Relaxed structures: Li4SrAs2

In Li4SrAs2, every Li atom was replaced by Na, In, Au or Hg. Each began in the structure of Li4SrAs2, and the atoms and the lattice relaxed within its symmetry.

Li4SrAs2 (R-3m), relaxed in LAK (VASP):
{"group": "R-3m", "cell": {"a": 4.422, "c": 24.199}, "sites": [["As", "6c", 0, 0, 0.2464], ["Li", "6c", 0, 0, 0.1374], ["Li", "6c", 0, 0, 0.4291], ["Sr", "3a", 0, 0, 0]]}

Na4SrAs2 (R-3m), unstable to distortion according to a learned potential, relaxed in PBEsol (VASP):
{"group": "R-3m", "cell": {"a": 4.946, "c": 24.936}, "sites": [["As", "6c", 0, 0, 0.2593], ["Na", "6c", 0, 0, 0.1386], ["Na", "6c", 0, 0, 0.4098], ["Sr", "3a", 0, 0, 0]]}

Na4SrAs2 (R-3m), unstable to distortion according to a learned potential, relaxed in mBEEF (VASP):
{"group": "R-3m", "cell": {"a": 4.919, "c": 25.284}, "sites": [["As", "6c", 0, 0, 0.256], ["Na", "6c", 0, 0, 0.1383], ["Na", "6c", 0, 0, 0.4142], ["Sr", "3a", 0, 0, 0]]}

Au4SrAs2 (R-3m), unstable to distortion according to a learned potential, relaxed in PBEsol (VASP):
{"group": "R-3m", "cell": {"a": 4.502, "c": 24.242}, "sites": [["As", "6c", 0, 0, 0.2553], ["Au", "6c", 0, 0, 0.1472], ["Au", "6c", 0, 0, 0.4227], ["Sr", "3a", 0, 0, 0]]}

Au4SrAs2 (R-3m), unstable to distortion according to a learned potential, relaxed in mBEEF (VASP):
{"group": "R-3m", "cell": {"a": 4.493, "c": 25.05}, "sites": [["As", "6c", 0, 0, 0.2489], ["Au", "6c", 0, 0, 0.1459], ["Au", "6c", 0, 0, 0.4197], ["Sr", "3a", 0, 0, 0]]}

Hg4SrAs2 (R-3m), relaxed in PBEsol (VASP):
{"group": "R-3m", "cell": {"a": 4.947, "c": 24.185}, "sites": [["As", "6c", 0, 0, 0.2528], ["Hg", "6c", 0, 0, 0.1374], ["Hg", "6c", 0, 0, 0.4013], ["Sr", "3a", 0, 0, 0]]}

Hg4SrAs2 (R-3m), relaxed in LAK (VASP):
{"group": "R-3m", "cell": {"a": 5.179, "c": 25.373}, "sites": [["As", "6c", 0, 0, 0.2567], ["Hg", "6c", 0, 0, 0.1386], ["Hg", "6c", 0, 0, 0.3964], ["Sr", "3a", 0, 0, 0]]}

Hg4SrAs2 (R-3m), relaxed in mBEEF (VASP):
{"group": "R-3m", "cell": {"a": 4.982, "c": 24.747}, "sites": [["As", "6c", 0, 0, 0.249], ["Hg", "6c", 0, 0, 0.1368], ["Hg", "6c", 0, 0, 0.403], ["Sr", "3a", 0, 0, 0]]}

In4SrAs2 (R-3m), held on the lattice of Li4SrAs2, relaxed in r2SCAN (VASP):
{"group": "R-3m", "cell": {"a": 4.394, "c": 24.029}, "sites": [["As", "6c", 0, 0, 0.2797], ["In", "6c", 0, 0, 0.1473], ["In", "6c", 0, 0, 0.424], ["Sr", "3a", 0, 0, 0]]}

In4SrAs2 (R-3m), held on the lattice of Li4SrAs2, relaxed in PBEsol (VASP):
{"group": "R-3m", "cell": {"a": 4.375, "c": 23.779}, "sites": [["As", "6c", 0, 0, 0.2802], ["In", "6c", 0, 0, 0.1457], ["In", "6c", 0, 0, 0.423], ["Sr", "3a", 0, 0, 0]]}

In4SrAs2 (R-3m), held on the lattice of Li4SrAs2, relaxed in mBEEF (VASP):
{"group": "R-3m", "cell": {"a": 4.362, "c": 23.992}, "sites": [["As", "6c", 0, 0, 0.2794], ["In", "6c", 0, 0, 0.1466], ["In", "6c", 0, 0, 0.4239], ["Sr", "3a", 0, 0, 0]]}
